Relaxed structures from a DFT study of an O vacancy near the interface of amorphous Al2O3 on amorphous InGaZn4O7

They can include metastable forms and reference structures, such as a clean host or a free molecule. Learned potentials proposed many of the starting structures, and made any amorphous part.

A periodic cell (Al52Ga11In11O154Zn44, charge +2), relaxed in r2SCAN:
272
Lattice="11 0 0 0 11 0 0 0 25.5228" pbc="T T T"
Al 3.567 1.384 0.036
O 8.426 7.753 0.071
Zn 0.456 1.343 0.185
O 5.63 3.985 0.152
Al 10.647 4.581 0.293
Zn 4.894 8.551 0.427
Zn 2.06 7.064 0.489
Ga 6.543 0.501 0.552
O 6.879 9.717 0.569
In 7.42 5.657 0.724
O 3.087 8.943 0.787
O 2.993 5.619 1.339
O 5.935 7.178 1.353
Zn 8.598 2.202 1.555
O 3.929 1.894 1.679
O 10.423 1.521 1.85
O 7.749 3.864 2.136
O 10.889 4.435 2.065
In 7.738 8.388 2.115
O 6.793 1.319 2.159
O 1.009 7.534 2.185
In 5.669 3.165 2.339
Zn 4.416 6.483 2.39
O 8.484 6.468 2.447
Zn 1.401 5.612 2.598
Zn 2.392 8.915 2.717
Zn 10.743 10.853 2.828
O 9.55 9.298 2.932
O 1.678 10.694 2.995
Ga 3.042 0.962 3.063
Zn 0.343 2.769 3.161
O 4.862 4.866 3.333
Zn 10.618 7.725 3.548
In 8.94 4.811 3.647
O 3.834 7.893 3.631
O 6.963 9.55 3.623
O 2.168 2.445 3.803
O 4.387 10.976 3.816
Zn 6.287 0.584 3.9
O 5.446 2.5 4.43
O 1.991 5.447 4.462
Zn 5.3 8.917 4.473
Ga 8.644 9.982 4.588
O 10.219 3.371 4.691
In 3.432 3.815 4.743
O 10.274 0.136 4.79
Zn 5.748 5.745 4.843
O 9.982 6.309 4.939
O 0.969 8.392 4.901
Zn 2.637 7.288 5.098
O 7.669 0.409 5.344
O 7.583 5.021 5.298
Zn 0.985 10.325 5.346
O 6.362 7.383 5.574
Zn 4.314 0.53 5.705
In 0.394 4.824 5.74
O 8.939 8.62 5.785
Zn 9.441 1.547 5.922
Ga 8.136 6.86 5.919
O 4.678 4.67 6.125
O 2.468 0.258 6.199
In 6.465 3.24 6.209
O 5.085 9.764 6.207
In 10.754 7.94 6.636
O 1.872 3.585 6.663
O 3.297 7.729 6.851
Zn 6.665 10.802 6.93
O 5.425 1.456 7.055
Zn 1.56 1.662 7.054
O 8.222 2.453 7.14
Zn 5.388 8.165 7.27
O 0.606 6.154 7.417
O 0.785 9.531 7.435
Zn 2.868 9.603 7.412
O 10.737 1.485 7.587
O 8.802 6.896 7.727
Zn 4.723 5.127 8.008
O 6.283 4.03 8.239
Zn 2.38 6.797 8.236
O 6.785 9.6 8.432
Zn 9.736 2.867 8.537
Ga 2.016 3.845 8.53
O 5.647 6.761 8.549
Zn 4.266 1.184 8.588
Zn 0.084 10.854 8.655
Zn 7.029 2.332 8.799
O 2.605 2.134 8.923
Zn 7.337 5.614 8.875
O 3.882 10.299 8.931
Zn 10.288 5.717 8.951
O 3.152 5.132 9.147
In 8.377 8.501 9.176
O 8.836 4.466 9.346
O 0.439 4.009 9.426
O 9.562 10.129 9.701
O 5.719 1.389 9.946
O 2.384 7.738 9.86
O 8.606 2.033 10.073
Zn 5.726 10.227 10.08
O 10.471 7.141 10.254
O 1.19 10.976 10.274
O 7.568 7.059 10.438
Zn 5.559 7.288 10.403
In 2.875 9.617 10.698
Ga 8.601 0.363 10.82
In 2.163 1.71 11.002
Ga 8.47 3.674 11.104
Ga 1.111 7.262 11.066
Zn 3.495 5.126 11.213
O 6.647 3.899 11.35
O 4.793 8.844 11.257
O 7.227 10.325 11.331
Ga 5.442 2.48 11.386
Zn 0.446 4.402 11.381
Zn 10.82 9.968 11.42
O 3.747 3.21 11.601
Zn 9.027 6.927 11.741
O 3.505 0.331 11.823
O 9.645 4.934 11.857
O 4.971 6.139 11.945
O 1.732 5.77 12.068
O 1.227 8.804 12.066
O 9.793 0.392 12.215
O 0.74 2.67 12.195
Zn 6.512 5.315 12.75
O 9.442 8.613 12.671
O 8.499 2.647 12.875
Zn 4.76 7.837 12.976
Zn 7.797 9.566 13.005
O 5.658 1.63 13.129
Ga 10.208 1.954 13.137
Al 4.136 0.551 13.424
O 8.035 6.208 13.63
Zn 0.053 8.56 13.713
Zn 9.694 5.244 13.811
O 3.039 7.514 13.886
Zn 4.287 3.299 13.965
Al 2.02 6.069 14.035
Ga 7.13 2.447 14.074
O 6.359 8.288 14.127
Zn 1.566 2.7 14.19
O 3.205 1.673 14.319
O 6.197 4.085 14.315
O 2.688 4.417 14.296
O 0.254 6.643 14.283
O 4.261 9.985 14.31
O 0.227 1.259 14.454
O 10.524 3.714 14.493
O 7.248 10.621 14.577
O 1.276 9.627 14.85
Al 2.897 8.924 14.916
Al 7.609 7.295 14.971
Al 5.823 9.746 15.215
Al 0.416 -0.001 15.574
O 7.849 1.908 15.72
Al 8.18 0.195 15.915
O 9.061 7.822 15.854
O 9.752 10.423 15.94
Al 5.905 4.751 16.035
O 4.388 5.7 16.027
O 4.585 3.267 16.102
O 1.873 6.025 16.075
Al 0.21 6.68 16.105
Al 10.717 3.77 16.214
Al 2.982 4.415 16.189
O 6.921 6.342 16.296
O 1.453 3.294 16.422
O 5.358 0.168 16.506
O 3.24 8.438 16.565
O 10.075 5.423 16.666
O 6.403 8.921 16.696
Al 9.754 8.974 16.948
Al 4.817 1.788 16.995
O 7.381 4.12 17.008
O 0.908 0.52 17.112
O 0.351 8.2 17.073
O 9.877 2.831 17.41
Al 3.507 6.495 17.377
Al 7.866 2.454 17.5
Al 8.421 5.468 17.503
Al 1.604 1.987 17.607
O 7.773 0.114 17.686
Al 6.407 7.515 17.811
Al 1.964 8.661 17.774
O 3.303 1.531 17.851
Al 6.116 10.283 17.923
O 3.13 4.697 17.99
O 6.102 2.319 18.148
O 5.012 6.622 18.453
O 7.752 6.705 18.632
O 2.457 7.222 18.597
O 9.443 9.446 18.647
O 2.319 10.012 18.828
O 9.04 4.681 19.137
O 6.003 8.883 19.083
Al 8.991 0.186 19.243
Al 3.356 0.38 19.156
O 8.563 1.944 19.196
Al 9.851 3.151 19.203
O 5.09 0.154 19.287
O 1.355 2.687 19.252
Al 2.583 4.194 19.577
Al 5.802 3.111 19.669
O 1.105 5.336 19.94
O 0.718 8.402 20.011
Al 9.999 8.47 19.985
O 10.805 0.352 20.057
O 6.428 4.731 20.073
Al 5.153 5.948 20.065
O 4.036 3.106 20.153
Al 8.093 5.736 20.192
Al 1.978 6.979 20.26
Al 1.205 10.106 20.292
O 9.357 6.997 20.54
Al 5.022 8.671 20.541
O 3.537 5.589 20.633
O 7.774 10.795 20.55
Al 6.114 0.345 20.743
O 2.362 0.599 20.657
Al 0.772 1.759 20.804
O 10.52 3.094 20.883
O 3.304 8.373 20.959
O 6.057 2.059 21.099
O 5.84 7.181 21.22
Al 0.439 4.555 21.342
O 9.632 9.253 21.554
O 5.364 9.998 21.641
Al 4.477 2.601 21.826
O 2.037 3.873 21.911
O 8.229 5.715 22.125
O 1.713 6.707 22.073
Al 9.054 7.394 22.245
O 1.163 9.983 22.162
Al 8.181 10.176 22.164
Al 2.427 0.312 22.501
Al 3.175 5.319 22.461
O 4.057 1.104 22.639
O 1.227 1.651 22.677
Al 2.847 8.123 22.709
O 4.741 4.061 22.805
O 10.654 4.999 22.87
O 7.809 8.527 22.967
O 6.875 0.192 23.13
O 4.035 6.791 23.115
Al 5.739 7.109 23.053
Al 10.666 9.701 23.089
O 9.363 0.143 23.166
Al 8.908 4.606 23.327
O 10.416 7.704 23.333
O 7.693 3.199 23.369
Al 5.053 10.613 23.356
O 3.271 9.878 23.476
Al 0.783 6.414 23.635
Al 8.106 1.397 23.681
Al 1.637 3.229 23.669
Al 6.122 4.16 23.949
O 2.18 5.069 24.01
O 6.534 5.89 24.078
O 5.623 8.659 24.089
O 1.882 7.912 24.242
O 3.061 2.766 24.66
Al 7.324 8.745 24.667
O 0.183 9.748 24.863
O 0.324 3.151 24.954
Al 2.047 9.637 24.981
O 4.991 0.429 25.054
O 9.008 4.758 25.111
O 2.11 0.393 25.424
O 8.035 1.367 25.4
O 0.254 6.195 25.38
Zn 10.33 7.974 25.427
Zn 3.569 4.438 25.481

A periodic cell (Al52Ga11In11O154Zn44, charge +2), relaxed in r2SCAN:
272
Lattice="11 0 0 0 11 0 0 0 25.5228" pbc="T T T"
Zn 2.966 4.413 0.125
O 8.573 7.708 0.091
Zn 0.668 1.347 0.16
Al 10.644 4.585 0.322
Zn 10.516 7.92 0.448
Zn 5.069 8.614 0.427
Zn 2.17 7.124 0.478
In 7.6 5.816 0.61
O 7.063 9.667 0.646
Ga 6.636 0.413 0.667
O 3.197 8.912 0.758
O 4.178 2.03 1.38
Zn 8.655 2.254 1.393
O 6.002 7.146 1.408
O 2.938 5.664 1.456
O 10.474 1.569 1.762
O 7.656 3.947 1.961
O 10.808 4.48 2.116
O 0.895 7.647 2.116
O 6.96 1.307 2.23
In 7.77 8.382 2.157
Zn 4.47 6.49 2.41
In 5.74 3.09 2.489
O 8.662 6.517 2.459
O 1.754 10.845 2.504
Zn 1.279 5.732 2.625
Zn 2.436 9.033 2.639
Ga 3.154 1.071 2.703
Zn 10.814 10.891 2.759
O 9.569 9.363 2.925
Zn 0.366 2.763 3.117
O 4.865 4.842 3.337
O 4.378 0.065 3.643
O 2.269 2.519 3.55
In 8.949 4.793 3.595
Zn 10.561 7.761 3.608
O 3.794 7.923 3.596
O 6.966 9.525 3.669
Zn 6.326 0.502 3.9
O 5.465 2.446 4.481
O 1.938 5.488 4.456
Zn 5.301 8.863 4.469
Ga 8.693 10.016 4.58
O 10.324 0.183 4.737
O 10.225 3.347 4.663
In 3.373 3.849 4.723
Zn 5.746 5.721 4.863
O 0.951 8.43 4.894
O 9.966 6.288 4.975
Zn 2.61 7.33 5.081
O 7.579 4.991 5.239
O 7.707 0.408 5.362
Zn 0.903 10.331 5.487
Zn 4.288 0.59 5.557
O 6.372 7.367 5.582
In 0.365 4.815 5.749
O 8.981 8.613 5.729
Zn 9.456 1.586 5.903
Ga 8.16 6.852 5.899
O 4.654 4.652 6.112
O 5.029 9.793 6.143
O 2.473 0.272 6.154
In 6.461 3.223 6.231
O 1.867 3.575 6.625
In 10.749 7.923 6.675
O 3.307 7.736 6.828
Zn 6.619 10.819 6.908
O 5.389 1.442 7.018
Zn 1.584 1.646 7.087
O 8.229 2.461 7.151
Zn 5.419 8.192 7.269
Zn 2.959 9.634 7.345
O 0.613 6.141 7.427
O 0.786 9.543 7.427
O 10.742 1.481 7.569
O 8.812 6.925 7.712
Zn 4.712 5.135 7.995
O 6.271 4.036 8.231
Zn 2.396 6.813 8.225
O 6.746 9.57 8.382
Ga 2.009 3.854 8.511
O 5.635 6.762 8.544
Zn 4.273 1.197 8.576
Zn 9.749 2.863 8.551
Zn 0.079 10.858 8.663
Zn 7.046 2.361 8.825
O 2.596 2.136 8.896
Zn 7.32 5.617 8.897
O 3.886 10.309 8.923
Zn 10.277 5.714 8.967
O 3.141 5.139 9.129
In 8.351 8.516 9.195
O 8.82 4.468 9.348
O 0.428 3.998 9.411
O 9.548 10.142 9.684
O 2.362 7.745 9.847
O 5.726 1.398 9.937
O 8.612 2.04 10.085
Zn 5.702 10.227 10.072
O 10.451 7.148 10.25
O 1.18 10.987 10.274
O 7.553 7.055 10.434
Zn 5.539 7.278 10.409
In 2.86 9.617 10.687
Ga 8.59 0.364 10.822
In 2.16 1.716 11.002
Ga 8.46 3.679 11.125
Ga 1.095 7.262 11.06
Zn 3.48 5.13 11.229
O 6.634 3.911 11.343
O 4.776 8.84 11.252
O 7.231 10.282 11.289
Ga 5.429 2.488 11.386
Zn 0.441 4.399 11.387
Zn 10.809 9.982 11.434
O 3.727 3.209 11.544
O 3.513 0.329 11.798
Zn 9.007 6.927 11.753
O 9.641 4.938 11.863
O 4.96 6.141 11.955
O 1.72 5.774 12.061
O 1.212 8.807 12.052
O 9.771 0.398 12.22
O 0.72 2.663 12.185
O 9.417 8.624 12.661
Zn 6.496 5.311 12.774
O 8.477 2.652 12.889
Zn 4.748 7.844 12.992
Zn 7.764 9.573 13.015
O 5.652 1.627 13.115
Ga 10.189 1.962 13.15
Al 4.133 0.55 13.406
O 8.03 6.214 13.633
Zn 0.027 8.55 13.704
Zn 9.695 5.252 13.828
O 3.027 7.526 13.899
Zn 4.279 3.292 14.021
Ga 7.113 2.432 14.099
Al 2.011 6.079 14.074
O 6.355 8.299 14.133
Zn 1.544 2.697 14.202
O 3.186 1.677 14.274
O 6.17 4.074 14.327
O 2.667 4.415 14.302
O 0.238 6.648 14.289
O 4.252 9.997 14.311
O 0.203 1.253 14.458
O 10.522 3.708 14.492
O 7.222 10.638 14.584
O 1.243 9.626 14.811
Al 2.871 8.948 14.919
Al 7.609 7.306 14.984
Al 5.803 9.758 15.245
Al 0.383 10.978 15.563
O 7.817 1.898 15.745
O 9.078 7.811 15.875
Al 8.144 0.186 15.953
O 4.357 5.694 16.018
O 9.72 10.421 15.957
O 4.558 3.246 16.135
Al 5.883 4.755 16.053
O 1.852 6.041 16.072
Al 0.182 6.709 16.126
Al 10.713 3.755 16.22
Al 2.959 4.407 16.203
O 6.907 6.339 16.282
O 1.448 3.254 16.432
O 5.345 0.165 16.55
O 3.211 8.512 16.577
O 10.068 5.412 16.657
O 6.427 8.935 16.704
O 7.354 4.106 17.002
Al 9.743 8.982 16.987
O 0.945 0.45 17.091
Al 4.801 1.778 17.059
O 0.351 8.234 17.099
O 9.86 2.803 17.395
Al 3.466 6.514 17.37
Al 7.848 2.446 17.537
Al 8.406 5.449 17.492
Al 1.608 1.926 17.62
O 7.761 0.112 17.727
Al 6.396 7.52 17.808
Al 1.961 8.765 17.823
O 3.301 1.489 17.921
O 3.09 4.716 17.979
Al 6.106 10.301 17.982
O 6.092 2.311 18.2
O 4.995 6.615 18.412
O 7.728 6.679 18.621
O 2.432 7.277 18.584
O 9.448 9.447 18.691
O 2.299 10.066 18.967
O 9.02 4.647 19.096
O 5.991 8.874 19.076
O 8.578 1.927 19.223
O 1.308 2.652 19.245
Al 9.869 3.134 19.19
Al 8.994 0.172 19.322
Al 3.36 0.42 19.32
O 5.109 0.157 19.414
Al 2.559 4.203 19.562
Al 5.744 3.069 19.732
O 1.095 5.356 19.909
Al 5.155 5.932 20.022
Al 10.022 8.467 20.024
O 3.955 3.054 20.104
O 6.407 4.686 20.062
O 0.738 8.422 20.139
O 10.8 0.328 20.165
Al 8.089 5.702 20.163
Al 2.005 6.997 20.259
O 9.398 6.942 20.483
Al 5.024 8.64 20.534
Al 1.23 10.109 20.511
O 3.521 5.611 20.561
O 7.805 10.786 20.649
Al 6.143 0.341 20.924
O 2.369 0.619 20.866
Al 0.75 1.757 20.852
O 10.51 3.121 20.866
O 3.303 8.368 20.947
O 5.894 2.059 21.213
O 5.853 7.138 21.152
Al 0.465 4.554 21.299
O 9.59 9.173 21.611
O 5.378 9.917 21.694
Al 4.233 2.596 21.829
O 2.085 3.866 21.856
O 8.281 5.638 22.09
O 1.779 6.682 22.071
Al 9.069 7.304 22.187
Al 8.137 10.02 22.244
Al 3.23 5.38 22.42
O 1.04 10.029 22.419
O 4.647 4.165 22.587
O 1.062 1.766 22.709
Al 2.949 8.082 22.711
O 7.622 8.152 22.837
Al 2.259 0.39 22.918
O 10.76 4.864 22.899
O 6.836 0.27 23.001
O 3.952 1.217 22.965
O 7.701 3.318 23.135
O 4.187 6.835 23.095
Al 5.951 7.194 23.05
Al 9.002 4.533 23.261
O 10.415 7.527 23.315
Al 10.632 9.353 23.376
Al 5.104 10.359 23.444
O 3.367 9.743 23.457
Al 1.511 3.331 23.602
Al 6.093 4.148 23.575
Al 0.818 6.409 23.659
Al 7.193 1.794 23.866
O 8.974 10.007 23.854
O 2.17 5.127 23.959
O 6.441 5.76 24.191
O 1.941 7.853 24.22
O 5.828 8.741 24.164
O 5.731 2.684 24.551
O 2.948 2.893 24.639
Al 7.733 8.917 24.615
O 2.127 0.405 24.853
Al 2.135 9.589 24.949
Al 4.171 1.718 24.986
O 5.105 0.181 25.124
O 0.408 3.204 25.068
O 9.05 4.693 25.058
O 0.299 9.523 25.113
O 8.007 1.351 25.323
O 0.33 6.151 25.438

A periodic cell (Al52Ga11In11O154Zn44), relaxed in r2SCAN:
272
Lattice="11 0 0 0 11 0 0 0 25.5228" pbc="T T T"
Zn 3.613 4.429 0.029
Al 3.627 1.363 0.052
O 8.547 7.748 0.119
Zn 0.527 1.32 0.157
O 5.592 4.016 0.161
Al 10.678 4.593 0.366
Zn 2.244 6.98 0.381
Zn 10.511 7.91 0.421
Zn 5.077 8.644 0.391
Ga 6.686 0.539 0.453
In 7.535 5.792 0.638
O 7.031 9.764 0.596
O 3.203 8.859 0.792
Zn 8.639 2.312 1.371
O 3.004 5.613 1.436
O 6.012 7.207 1.414
O 3.978 1.892 1.701
O 10.437 1.559 1.822
O 6.885 1.383 2.078
O 7.786 3.978 2.06
O 0.884 7.612 2.084
In 7.753 8.444 2.117
O 10.852 4.491 2.158
In 5.728 3.211 2.269
Zn 4.469 6.527 2.387
O 8.692 6.595 2.522
Zn 1.368 5.706 2.584
Zn 2.371 8.907 2.639
Zn 10.733 10.901 2.79
O 9.553 9.362 2.941
Ga 3.066 0.966 3.048
O 1.688 10.69 3.042
Zn 0.34 2.777 3.157
O 4.887 4.886 3.321
Zn 10.507 7.695 3.528
In 8.964 4.827 3.626
O 3.809 7.917 3.624
O 6.963 9.585 3.644
Zn 6.332 0.628 3.815
O 2.174 2.444 3.797
O 4.421 10.995 3.813
O 5.518 2.518 4.374
O 1.969 5.47 4.447
Zn 5.28 8.961 4.445
Ga 8.661 10.022 4.593
O 10.217 3.366 4.709
In 3.444 3.849 4.664
O 10.296 0.168 4.784
Zn 5.755 5.758 4.835
O 0.946 8.384 4.845
O 9.975 6.311 5.018
Zn 2.625 7.305 5.082
Zn 1.038 10.333 5.215
O 7.68 0.446 5.339
O 7.585 5.026 5.267
O 6.366 7.393 5.571
Zn 4.325 0.54 5.689
In 0.394 4.826 5.747
O 8.939 8.643 5.787
Zn 9.454 1.586 5.902
Ga 8.143 6.868 5.91
O 4.665 4.665 6.094
O 2.47 0.257 6.172
In 6.475 3.243 6.171
O 5.078 9.768 6.205
In 10.77 7.956 6.598
O 1.858 3.588 6.658
O 3.283 7.733 6.838
Zn 6.667 10.806 6.902
O 5.421 1.468 7.038
Zn 1.548 1.659 7.019
O 8.222 2.471 7.135
Zn 5.379 8.165 7.252
O 0.595 6.171 7.425
O 0.795 9.521 7.438
Zn 2.853 9.612 7.396
O 10.732 1.496 7.585
O 8.762 6.894 7.729
Zn 4.701 5.122 7.978
O 6.272 4.044 8.202
Zn 2.37 6.797 8.227
O 6.78 9.616 8.421
Zn 9.723 2.875 8.535
Ga 2 3.839 8.521
O 5.611 6.763 8.54
Zn 4.257 1.188 8.57
Zn 0.07 10.851 8.629
Zn 7.007 2.348 8.778
Zn 7.318 5.629 8.848
O 2.585 2.122 8.892
Zn 10.262 5.729 8.937
O 3.872 10.302 8.921
O 3.138 5.129 9.13
In 8.37 8.507 9.161
O 8.81 4.476 9.339
O 0.418 4.016 9.41
O 9.539 10.146 9.684
O 5.705 1.396 9.931
O 2.361 7.737 9.851
O 8.574 2.045 10.061
Zn 5.711 10.226 10.066
O 10.432 7.152 10.246
O 1.181 10.975 10.25
O 7.54 7.074 10.423
Zn 5.535 7.278 10.401
In 2.858 9.613 10.685
Ga 8.572 0.375 10.812
In 2.152 1.705 10.982
Ga 1.077 7.27 11.05
Ga 8.43 3.681 11.098
Zn 3.471 5.115 11.221
O 4.774 8.842 11.249
O 6.608 3.909 11.338
O 7.197 10.346 11.335
Ga 5.418 2.476 11.384
Zn 0.416 4.404 11.37
Zn 10.801 9.997 11.407
O 3.716 3.192 11.522
Zn 8.983 6.945 11.742
O 3.487 0.316 11.818
O 9.612 4.936 11.84
O 4.942 6.142 11.947
O 1.704 5.777 12.041
O 1.195 8.815 12.043
O 9.782 0.428 12.182
O 0.727 2.67 12.162
O 9.399 8.646 12.65
Zn 6.471 5.3 12.77
O 8.446 2.636 12.873
Zn 4.733 7.845 12.984
Zn 7.742 9.582 13.022
O 5.636 1.621 13.121
Ga 10.18 1.988 13.132
Al 4.122 0.53 13.419
O 8.002 6.226 13.608
Zn 0.012 8.578 13.688
Zn 9.663 5.266 13.793
O 3.007 7.53 13.881
Zn 4.301 3.267 14.042
Al 1.995 6.072 14.02
Ga 7.108 2.417 14.111
O 6.34 8.315 14.108
Zn 1.567 2.68 14.151
O 2.709 4.426 14.224
O 0.207 6.658 14.223
O 3.195 1.662 14.294
O 6.177 4.068 14.33
O 4.224 9.98 14.339
O 0.207 1.232 14.405
O 10.497 3.704 14.405
O 7.205 10.635 14.606
O 1.23 9.611 14.843
Al 7.575 7.305 14.971
Al 2.853 8.914 14.952
Al 5.787 9.753 15.256
Al 0.36 10.99 15.553
O 7.783 1.885 15.766
O 9.056 7.808 15.843
Al 8.121 0.178 15.983
O 4.338 5.695 16
O 1.81 6.013 15.984
O 9.704 10.412 15.952
O 4.573 3.245 16.149
Al 10.727 3.744 16.127
Al 2.946 4.437 16.136
Al 5.883 4.767 16.054
Al 0.163 6.702 16.055
O 6.829 6.36 16.237
O 1.472 3.251 16.261
O 5.313 0.153 16.564
O 10.087 5.396 16.594
O 3.174 8.416 16.605
O 6.377 8.897 16.701
O 7.371 4.135 16.993
Al 9.727 8.961 16.971
O 0.886 0.531 17.062
Al 4.814 1.781 17.098
O 0.322 8.177 17.084
O 9.827 2.824 17.267
Al 3.497 6.498 17.396
Al 1.597 1.992 17.535
Al 7.934 2.506 17.545
Al 8.52 5.359 17.538
O 7.731 0.022 17.737
Al 6.415 7.452 17.795
O 3.268 1.535 17.947
O 3.049 4.729 17.921
Al 1.908 8.655 17.856
Al 6.074 10.248 17.986
O 6.135 2.319 18.211
O 5.017 6.544 18.427
O 7.774 6.597 18.582
O 2.421 7.194 18.637
O 9.481 9.426 18.676
O 2.177 10.057 18.85
O 1.07 2.933 18.934
O 8.737 1.889 19.143
Al 10.169 3.043 19.133
O 9.147 4.551 19.091
O 5.968 8.813 19.072
Al 8.935 0.126 19.3
Al 3.305 0.347 19.267
O 5.065 0.112 19.358
Al 2.485 4.174 19.464
Al 5.719 3.098 19.721
Al 10.022 8.446 20.029
O 3.922 3.125 20.097
O 6.445 4.689 20.065
O 1.141 5.277 20.097
Al 5.183 5.932 20.076
O 0.741 8.42 20.141
Al 8.177 5.598 20.158
Al 2.034 6.959 20.347
O 10.59 0.282 20.364
Al 1.124 10.187 20.447
O 9.375 6.932 20.458
Al 5.016 8.656 20.556
O 7.719 10.714 20.574
O 3.566 5.602 20.655
O 2.417 0.443 20.801
Al 6.094 0.362 20.888
O 10.492 3.026 20.974
O 3.303 8.354 20.983
O 5.875 2.078 21.151
O 5.843 7.168 21.178
Al 0.586 4.317 21.439
O 9.557 9.123 21.613
O 5.323 9.963 21.691
Al 10.505 1.461 21.857
Al 4.211 2.663 21.854
O 2.214 3.728 22.073
O 8.37 5.56 22.061
O 1.825 6.662 22.154
Al 9.056 7.267 22.179
Al 8.11 10.007 22.206
O 0.965 10.045 22.374
Al 3.295 5.361 22.522
Al 2.312 0.346 22.587
O 3.946 1.153 22.765
O 4.724 4.114 22.81
Al 2.949 8.1 22.756
O 7.614 8.157 22.826
O 6.895 0.294 22.959
O 1.015 1.612 23.005
O 10.812 4.808 22.973
Al 5.958 7.268 23.052
O 4.204 6.872 23.172
Al 8.979 4.511 23.33
O 10.412 7.496 23.313
Al 8.129 1.59 23.446
O 7.565 3.335 23.382
Al 10.608 9.329 23.359
Al 5.045 10.598 23.394
O 3.261 9.859 23.506
Al 0.816 6.359 23.671
Al 1.657 3.276 23.811
Al 6.093 4.244 23.948
O 8.955 9.986 23.851
O 2.29 5.11 24.096
O 6.592 5.937 24.119
O 5.789 8.868 24.125
O 1.922 7.884 24.244
Al 7.694 8.933 24.603
O 3.072 2.764 24.758
Al 2.111 9.587 25.024
O 5.062 0.434 25.075
O 9.076 4.719 25.121
O 0.278 9.571 25.086
O 8.094 1.451 25.223
O 0.438 3.188 25.158
O 0.339 6.155 25.44
O 2.183 0.337 25.518
